Relaxed structures: ZrNBr on HfNBr

In the stack, the two sheets are strained by up to about 3% to share a cell.

The stack (Br28Hf14N28Zr14), relaxed in r2SCAN+rVV10:
84
Lattice="9.5867 0 0 4.7934 8.3024 0 0 0 30.5823" pbc="T T F"
Br 2.055 0.394 7.011
Br 8.218 1.583 7.011
Br 4.793 2.768 7.011
Br 10.956 3.954 7.01
Br 7.533 5.14 7.01
Br 4.107 6.326 7.011
Br 10.271 7.511 7.01
Hf 0 0 8.978
Hf 6.163 1.186 8.978
Hf 2.739 2.372 8.978
Hf 8.902 3.558 8.978
Hf 5.478 4.744 8.978
Hf 11.641 5.93 8.978
Hf 8.217 7.116 8.978
N 4.108 0.791 9.403
N 10.272 1.977 9.403
N 6.848 3.163 9.403
N 3.424 4.349 9.403
N 9.587 5.535 9.404
N 6.163 6.721 9.403
N 12.325 7.907 9.403
N -0.001 0 11.122
N 6.162 1.186 11.123
N 2.74 2.374 11.123
N 8.902 3.558 11.124
N 5.479 4.743 11.122
N 11.641 5.93 11.124
N 8.218 7.117 11.123
Hf 4.109 0.791 11.548
Hf 10.272 1.977 11.548
Hf 6.848 3.162 11.548
Hf 3.424 4.349 11.548
Hf 9.587 5.535 11.55
Hf 6.163 6.721 11.547
Hf 12.325 7.907 11.548
Br 2.051 0.401 13.507
Br 8.212 1.578 13.515
Br 4.795 2.768 13.524
Br 10.955 3.954 13.523
Br 7.538 5.143 13.516
Br 4.112 6.32 13.507
Br 10.271 7.511 13.522
Br 5.79 0.962 17.006
Br 9.217 2.15 17.013
Br 3.05 3.333 17.007
Br 6.468 4.516 17.012
Br 9.896 5.704 17.005
Br 13.317 6.896 17.023
Br 7.161 8.071 17.022
Zr 7.843 0.565 18.995
Zr 1.679 1.752 18.995
Zr 5.104 2.937 18.994
Zr 8.527 4.124 18.996
Zr 11.949 5.309 18.995
Zr 5.789 6.495 18.996
Zr 9.212 7.681 18.995
N 0.31 0.17 19.438
N 3.734 1.356 19.437
N 7.158 2.543 19.438
N 10.582 3.729 19.438
N 4.418 4.913 19.438
N 7.844 6.099 19.439
N 11.265 7.286 19.438
N 7.842 0.565 21.168
N 1.679 1.751 21.168
N 5.103 2.937 21.168
N 8.527 4.124 21.17
N 11.952 5.31 21.169
N 5.788 6.495 21.168
N 9.212 7.682 21.169
Zr 0.309 0.169 21.611
Zr 3.734 1.356 21.612
Zr 7.158 2.542 21.612
Zr 10.581 3.728 21.614
Zr 4.418 4.912 21.612
Zr 7.842 6.101 21.613
Zr 11.266 7.286 21.612
Br 5.787 0.962 23.596
Br 9.213 2.147 23.596
Br 3.049 3.333 23.597
Br 6.472 4.518 23.596
Br 9.897 5.705 23.595
Br 13.321 6.89 23.596
Br 7.158 8.078 23.596
